Relaxed structures from a DFT study of Pd on Al's site in Al2O3 (R-3c)

They can include metastable forms, forms that only their symmetry keeps from distorting, and reference structures, such as a clean host or a free molecule. Many lattices were held, and may come from another functional. Learned potentials proposed many of the starting structures, and made any amorphous part.

A supercell with the defect (75 Al, 114 O and 1 Pd atoms, charge -3), relaxed in r2SCAN:
190
Lattice="4.7596 10.9917 -4.3321 7.1393 -9.6178 -4.3321 -11.8989 -1.374 -4.3321" pbc="T T T"
Al 0.005 -0.005 -11.08
Al 0 -2.748 -10.649
Al -2.373 1.364 -10.588
Al 2.386 1.373 -10.586
O -3.111 -5.375 -9.753
O -0.923 -4.119 -9.775
O -3.113 -2.855 -9.76
O 1.649 -2.862 -9.775
O -0.725 -1.263 -9.775
O 4.028 -1.254 -9.757
O -3.308 -0.007 -9.757
O 1.465 0.002 -9.761
O -0.719 1.26 -9.754
O 6.209 0.001 -9.746
O 4.034 1.267 -9.745
O -3.086 2.834 -9.716
O 1.652 2.855 -9.747
O -0.901 4.116 -9.742
O -3.084 5.366 -9.736
Al -4.748 -5.484 -8.895
Al 0.001 -5.481 -8.914
Al -2.367 -1.382 -8.914
Al 2.367 -1.381 -8.914
Al 7.125 -1.371 -8.892
Al -4.754 2.733 -8.892
Al 0.006 2.732 -8.895
Al 4.768 2.751 -8.903
Al -2.38 6.868 -8.903
Al -4.744 -8.244 -8.421
Al -2.358 -4.113 -8.421
Al 2.362 -4.108 -8.422
Al -4.756 -0.006 -8.429
Al -0.003 -0.023 -8.422
Al 4.753 0 -8.429
Al 9.514 -0.004 -8.428
Al -2.387 4.109 -8.421
Al 2.369 4.132 -8.431
Al -4.76 8.25 -8.428
O -3.829 -9.61 -7.57
O -6.373 -8.374 -7.568
O -1.645 -8.357 -7.58
O -4.025 -6.759 -7.576
O 0.737 -6.772 -7.593
O -6.187 -5.492 -7.578
O -1.468 -5.541 -7.648
O 3.296 -5.487 -7.587
O -4.019 -4.233 -7.587
O 0.725 -4.248 -7.617
O 5.486 -4.229 -7.576
O -6.401 -2.643 -7.59
O -1.661 -2.625 -7.616
O 3.153 -2.623 -7.649
O 7.858 -2.634 -7.57
O -3.853 -1.374 -7.593
O 0.937 -1.371 -7.617
O 5.68 -1.368 -7.579
O 10.437 -1.375 -7.594
O -6.395 -0.102 -7.58
O -1.684 -0.08 -7.649
O 3.117 -0.098 -7.592
O 7.859 -0.101 -7.57
O -4.035 1.481 -7.579
O 0.724 1.475 -7.587
O 5.489 1.467 -7.58
O 10.241 1.488 -7.573
O -6.222 2.735 -7.569
O -1.46 2.744 -7.576
O 3.292 2.743 -7.591
O 8.065 2.749 -7.581
O -4.028 3.999 -7.57
O 0.717 3.983 -7.578
O 5.484 3.956 -7.575
O -6.407 5.605 -7.595
O -1.685 5.584 -7.568
O 3.085 5.589 -7.586
O 0.778 6.777 -7.569
O -3.831 6.875 -7.573
O -6.409 8.136 -7.595
O -1.651 8.128 -7.58
O -4.017 9.732 -7.569
Al 4.74 5.491 -6.759
Al -7.075 -6.887 -6.732
Al -2.371 -6.863 -6.741
Al 2.383 -6.87 -6.733
Al -4.761 -2.751 -6.733
Al 4.75 -2.744 -6.741
Al 9.522 -2.742 -6.747
Al -7.144 1.371 -6.742
Al -2.378 1.363 -6.741
Al 2.378 1.377 -6.734
Al 7.14 1.38 -6.742
Al -0.046 5.449 -6.732
Al -4.766 5.495 -6.747
Al -2.374 9.615 -6.742
Al 0 -2.748 -6.557
Al 2.376 -9.614 -6.261
Al 0.011 -5.504 -6.289
Al -7.134 -1.373 -6.261
Al -2.392 -1.38 -6.289
Al 2.381 -1.361 -6.289
Al 7.137 -1.369 -6.254
Al -4.763 2.743 -6.254
Al 4.758 2.742 -6.261
Al -9.513 2.758 -6.256
Al 7.183 6.793 -6.283
Al -2.391 6.87 -6.256
Al 2.292 6.871 -6.283
Al -4.738 -5.486 -6.245
Al 4.741 -5.482 -6.245
Al -0.002 2.724 -6.245
O -0.787 -4.099 -5.573
O 1.564 -2.755 -5.573
O -0.776 -1.391 -5.573
O 4.015 -9.716 -5.415
O 1.654 -8.14 -5.417
O 6.414 -8.102 -5.403
O -0.916 -6.887 -5.432
O 3.852 -6.88 -5.427
O -3.101 -5.61 -5.417
O 1.675 -5.63 -5.448
O 6.406 -5.587 -5.409
O -5.504 -4.018 -5.426
O 4.029 -4.002 -5.417
O -3.333 -2.757 -5.448
O -8.041 -2.74 -5.414
O 6.222 -2.745 -5.416
O -10.228 -1.458 -5.354
O -5.497 -1.484 -5.417
O 4.043 -1.472 -5.431
O -7.863 0.118 -5.414
O -3.126 0.115 -5.432
O 1.659 0.143 -5.448
O 6.406 0.112 -5.413
O -10.43 1.406 -5.384
O -5.679 1.369 -5.413
O -0.928 1.368 -5.417
O 3.843 1.38 -5.417
O -7.859 2.635 -5.425
O -3.113 2.638 -5.415
O 6.414 2.629 -5.414
O 1.653 2.653 -5.427
O -5.489 4.227 -5.428
O -0.744 4.219 -5.41
O 4.027 4.212 -5.415
O -3.307 5.489 -5.422
O 1.43 5.483 -5.404
O 6.231 5.465 -5.354
O 3.972 6.696 -5.38
O -0.762 6.752 -5.384
O 6.494 8.335 -5.38
O 1.618 8.359 -5.354
O 3.814 9.7 -5.38
Al 4.76 8.244 -4.727
Al 4.762 -8.244 -4.571
Al -2.27 -4.078 -4.603
Al 2.287 -4.049 -4.603
Al -0.017 -0.117 -4.604
Al -9.509 0.011 -4.56
Al -4.76 -0.009 -4.571
Al 4.753 0.005 -4.571
Al -2.396 4.125 -4.563
Al 2.379 4.123 -4.571
Al 2.392 -6.827 -4.072
Al -4.728 -2.779 -4.073
Al 4.757 -2.762 -4.099
Al -7.135 1.379 -4.097
Al -2.366 1.379 -4.099
Al 2.337 1.362 -4.073
Al -0.007 5.509 -4.089
Al 4.766 5.494 -4.096
O 3.138 -2.872 -3.253
O -1.462 0.03 -3.254
O -4.03 1.274 -3.258
O 3.262 -5.464 -3.237
O 1.173 -4.493 -3.24
O -2.096 -2.891 -3.24
Pd 0.002 -2.748 -3.212
O -4.075 -1.231 -3.243
O 0.924 -0.86 -3.24
O -6.233 0.008 -3.248
O 3.352 0.022 -3.244
O 0.721 1.435 -3.237
O -1.668 2.883 -3.246
O 3.106 2.862 -3.248
O 0.92 4.163 -3.236
O 3.11 5.376 -3.241
Al -2.373 -1.354 -2.428
Al 2.393 -1.39 -2.428
Al -0.017 2.812 -2.4
Al 0.045 0.076 -1.95
